Relaxed structures: I41/amd Sn(100) on Fm-3m Rh2P(110)

6 cells of Sn(100) on 5 of Rh2P(110), with [001] along [1-11]; the film is strained by −0.4% and −3.9% in the plane and +2.1% along its normal. The learned potential PET-MAD placed the film on the substrate, for up to three pairs of terminations. DFT then relaxed up to 6 Å on each side of the interface, with the rest of the substrate held and the rest of the film rigid, and the same atoms of each slab alone.

The interface (P30Rh60Sn48), relaxed in r2SCAN+rVV10:
138
Lattice="-7.7754 5.498 0 -3.8877 -10.996 0 0 0 34.56" pbc="T T F"
Rh -3.888 -9.619 6.755
P -5.83 -8.245 6.781
Rh -7.775 -6.875 6.756
Rh -3.887 -6.875 6.756
Rh -7.776 -4.121 6.755
Rh -3.888 -4.121 6.755
P -9.717 -2.747 6.781
P -5.83 -2.747 6.781
P -1.942 -2.747 6.781
Rh -7.775 -1.377 6.756
Rh -3.887 -1.377 6.756
Rh -7.776 1.377 6.755
Rh -3.888 1.377 6.755
P -5.83 2.751 6.781
Rh -7.775 4.121 6.756
P -7.775 -5.497 8.623
P -3.888 -5.497 8.623
P -7.775 0.001 8.623
P -3.888 0.001 8.623
P 0 0.001 8.623
Rh -9.72 -6.866 8.667
Rh -5.832 -6.866 8.667
Rh -9.719 -4.129 8.667
Rh -5.831 -4.129 8.667
Rh -1.944 -4.129 8.667
Rh -9.72 -1.368 8.667
Rh -5.832 -1.368 8.667
Rh -1.944 -1.368 8.667
Rh -5.831 1.369 8.667
Rh -1.944 1.369 8.667
Rh -3.888 -9.624 10.578
P -5.831 -8.246 10.586
Rh -7.775 -6.871 10.578
Rh -3.887 -6.871 10.578
Rh -7.775 -4.126 10.578
Rh -3.888 -4.126 10.578
P -9.719 -2.748 10.586
P -5.831 -2.748 10.586
P -1.944 -2.748 10.586
Rh -7.775 -1.373 10.578
Rh -3.887 -1.373 10.578
Rh -7.775 1.372 10.578
Rh -3.888 1.372 10.578
P -5.831 2.75 10.586
Rh -7.775 4.125 10.578
Rh -5.828 -9.618 12.524
Rh -5.841 -6.87 12.539
P -7.786 -5.498 12.499
P -3.882 -5.495 12.495
Rh -9.729 -4.123 12.523
Rh -5.826 -4.123 12.522
Rh -1.949 -4.117 12.531
Rh -9.708 -1.371 12.515
Rh -5.825 -1.37 12.535
Rh -1.936 -1.374 12.536
P -7.775 0.007 12.499
P -3.876 0.003 12.507
P -0.006 -0.004 12.502
Rh -5.823 1.379 12.547
Rh -5.849 4.122 12.532
Rh -3.857 -6.882 14.434
Rh -7.776 -4.121 14.433
Rh -3.898 -9.595 14.452
P -5.823 -8.226 14.493
Rh -7.826 -6.901 14.457
Rh -3.885 -4.098 14.458
P -9.711 -2.749 14.468
P -5.833 -2.746 14.461
P -1.944 -2.75 14.52
Rh -7.786 -1.391 14.451
Rh -3.865 -1.381 14.467
Rh -7.795 1.388 14.461
Rh -3.841 1.409 14.465
P -5.847 2.742 14.517
Rh -7.783 4.098 14.491
P -3.888 -10.973 16.232
P -7.773 -5.541 16.245
P -3.902 -5.502 16.227
P -7.784 -0.002 16.246
P -3.885 0.046 16.239
Rh -5.821 -6.819 16.396
Rh -9.675 -4.138 16.447
Rh -5.833 1.339 16.432
Rh -1.961 -4.152 16.528
Rh -5.877 -4.108 16.471
Rh -9.719 -1.384 16.535
Rh -5.829 -1.369 16.464
Rh -5.75 -9.592 16.624
Rh -1.958 -1.341 16.568
Rh -5.881 4.153 16.613
Sn -3.828 -2.783 17.992
Sn -7.781 -2.655 18.031
Sn -3.58 -8.61 18.227
Sn -5.195 2.563 18.714
Sn -6.324 -7.85 18.811
Sn -7.927 4.017 18.835
Sn -2.859 -5.877 19.037
Sn -9.32 -5.242 19.036
Sn -5.71 -4.963 19.029
Sn -5.715 -0.403 18.998
Sn -2.667 0.052 18.976
Sn -8.249 1.229 19.005
Sn -8.417 -2.302 21.333
Sn -2.846 -2.878 21.511
Sn -3.333 -9.326 21.757
Sn -5.92 -7.543 21.787
Sn -5.34 2.276 21.755
Sn -8.541 -5.759 21.929
Sn -5.94 -4.116 21.87
Sn -5.387 -1.071 21.894
Sn -2.68 0.484 21.919
Sn -7.874 4.179 21.899
Sn -3.277 -5.945 21.959
Sn -8.011 0.714 21.953
Sn -3.647 -9.177 24.802
Sn -6.239 -7.344 24.802
Sn -3.079 -6.142 24.806
Sn -8.83 -5.511 24.802
Sn -5.67 -4.31 24.806
Sn -2.999 -2.762 24.802
Sn -8.262 -2.477 24.806
Sn -5.591 -0.93 24.802
Sn -2.431 0.272 24.806
Sn -8.182 0.903 24.802
Sn -5.023 2.105 24.806
Sn -7.614 3.937 24.806
Sn -3.413 -9.343 27.777
Sn -6.005 -7.51 27.777
Sn -3.311 -5.976 27.781
Sn -8.597 -5.677 27.777
Sn -5.903 -4.144 27.781
Sn -2.765 -2.928 27.777
Sn -8.495 -2.311 27.781
Sn -5.357 -1.096 27.777
Sn -2.663 0.438 27.781
Sn -7.949 0.737 27.777
Sn -5.255 2.271 27.781
Sn -7.847 4.103 27.781

The strained slab of I41/amd Sn(100) alone (Sn48), relaxed in r2SCAN+rVV10:
48
Lattice="-7.7754 5.498 0 -3.8877 -10.996 0 0 0 22.4" pbc="T T F"
Sn -3.664 -9.158 6.847
Sn -6.256 -7.326 6.847
Sn -8.848 -5.493 6.848
Sn -3.016 -2.744 6.848
Sn -5.607 -0.911 6.848
Sn -8.199 0.921 6.848
Sn -3.118 -6.127 6.853
Sn -5.71 -4.295 6.852
Sn -8.302 -2.462 6.852
Sn -2.471 0.286 6.853
Sn -5.062 2.12 6.852
Sn -7.655 3.952 6.852
Sn -3.539 -9.27 9.741
Sn -6.131 -7.437 9.741
Sn -3.246 -6.013 9.746
Sn -8.723 -5.604 9.742
Sn -5.838 -4.18 9.745
Sn -2.891 -2.856 9.742
Sn -8.43 -2.347 9.745
Sn -5.483 -1.023 9.742
Sn -2.598 0.402 9.746
Sn -8.075 0.81 9.742
Sn -5.19 2.234 9.745
Sn -7.782 4.067 9.745
Sn -3.674 -9.159 12.69
Sn -6.266 -7.326 12.69
Sn -3.106 -6.124 12.694
Sn -8.858 -5.493 12.69
Sn -5.698 -4.292 12.694
Sn -3.026 -2.744 12.69
Sn -8.29 -2.459 12.694
Sn -5.618 -0.912 12.69
Sn -2.458 0.29 12.694
Sn -8.21 0.921 12.69
Sn -5.05 2.123 12.694
Sn -7.642 3.955 12.694
Sn -3.441 -9.325 15.665
Sn -6.033 -7.492 15.665
Sn -3.339 -5.958 15.668
Sn -8.625 -5.659 15.665
Sn -5.931 -4.126 15.668
Sn -2.793 -2.91 15.665
Sn -8.522 -2.293 15.668
Sn -5.385 -1.078 15.665
Sn -2.691 0.456 15.668
Sn -7.977 0.755 15.665
Sn -5.283 2.289 15.668
Sn -7.874 4.121 15.668
